Relaxed crystal structures

Ba3LaRuO6 (R-3c), relaxed in r2SCAN:
{"group": "R-3c", "cell": {"a": 10.403, "c": 11.87}, "sites": [["La", "6a", 0, 0, 0.25], ["Ba", "18e", 0.3673, 0, 0.25], ["Ru", "6b", 0, 0, 0], ["O", "36f", 0.0204, 0.1737, 0.3941]]}

Ba3PbRuO6 (R-3c), relaxed in r2SCAN:
{"group": "R-3c", "cell": {"a": 10.153, "c": 12.511}, "sites": [["Pb", "6a", 0, 0, 0.25], ["Ba", "18e", 0.3618, 0, 0.25], ["Ru", "6b", 0, 0, 0], ["O", "36f", 0.0173, 0.1694, 0.4033]]}

K4RuF6 (R-3c), relaxed in r2SCAN:
{"group": "R-3c", "cell": {"a": 10.026, "c": 12.538}, "sites": [["K", "6a", 0, 0, 0.25], ["K", "18e", 0.3696, 0, 0.25], ["Ru", "6b", 0, 0, 0], ["F", "36f", 0.0257, 0.1835, 0.4021]]}

Ba3CeRuO6 (R-3c), relaxed in r2SCAN:
{"group": "R-3c", "cell": {"a": 10.371, "c": 11.594}, "sites": [["Ce", "6a", 0, 0, 0.25], ["Ba", "18e", 0.3719, 0, 0.25], ["Ru", "6b", 0, 0, 0], ["O", "36f", 0.0208, 0.1724, 0.3837]]}

Ba3ScRuO6 (R-3c), relaxed in r2SCAN:
{"group": "R-3c", "cell": {"a": 10.243, "c": 11.242}, "sites": [["Sc", "6a", 0, 0, 0.25], ["Ba", "18e", 0.3668, 0, 0.25], ["Ru", "6b", 0, 0, 0], ["O", "36f", 0.019, 0.1639, 0.3803]]}

Ba3TiRuO6 (R-3c), relaxed in PBEsol:
{"group": "R-3c", "cell": {"a": 10.003, "c": 11.01}, "sites": [["Ti", "6a", 0, 0, 0.25], ["Ba", "18e", 0.3736, 0, 0.25], ["Ru", "6b", 0, 0, 0], ["O", "36f", 0.0205, 0.1615, 0.3706]]}

NaBa3RuS6 (R-3c), relaxed in r2SCAN:
{"group": "R-3c", "cell": {"a": 11.801, "c": 14.172}, "sites": [["Na", "6a", 0, 0, 0.25], ["Ba", "18e", 0.3703, 0, 0.25], ["Ru", "6b", 0, 0, 0], ["S", "36f", 0.0232, 0.1761, 0.3989]]}

NaLa3RuO6 (R-3c), relaxed in PBEsol:
{"group": "R-3c", "cell": {"a": 9.334, "c": 11.648}, "sites": [["Na", "6a", 0, 0, 0.25], ["La", "18e", 0.3657, 0, 0.25], ["Ru", "6b", 0, 0, 0], ["O", "36f", 0.0266, 0.1914, 0.3912]]}

Rb4RuF6 (R-3c), relaxed in r2SCAN:
{"group": "R-3c", "cell": {"a": 10.446, "c": 13.221}, "sites": [["Rb", "6a", 0, 0, 0.25], ["Rb", "18e", 0.3677, 0, 0.25], ["Ru", "6b", 0, 0, 0], ["F", "36f", 0.0217, 0.1762, 0.4071]]}

Tl4RuF6 (R-3c), relaxed in r2SCAN:
{"group": "R-3c", "cell": {"a": 10.306, "c": 13.473}, "sites": [["Tl", "6a", 0, 0, 0.25], ["Tl", "18e", 0.3695, 0, 0.25], ["Ru", "6b", 0, 0, 0], ["F", "36f", 0.0141, 0.1727, 0.4086]]}

Ba3YRuO6 (R-3c), relaxed in r2SCAN:
{"group": "R-3c", "cell": {"a": 10.34, "c": 11.538}, "sites": [["Y", "6a", 0, 0, 0.25], ["Ba", "18e", 0.3661, 0, 0.25], ["Ru", "6b", 0, 0, 0], ["O", "36f", 0.019, 0.1685, 0.3869]]}
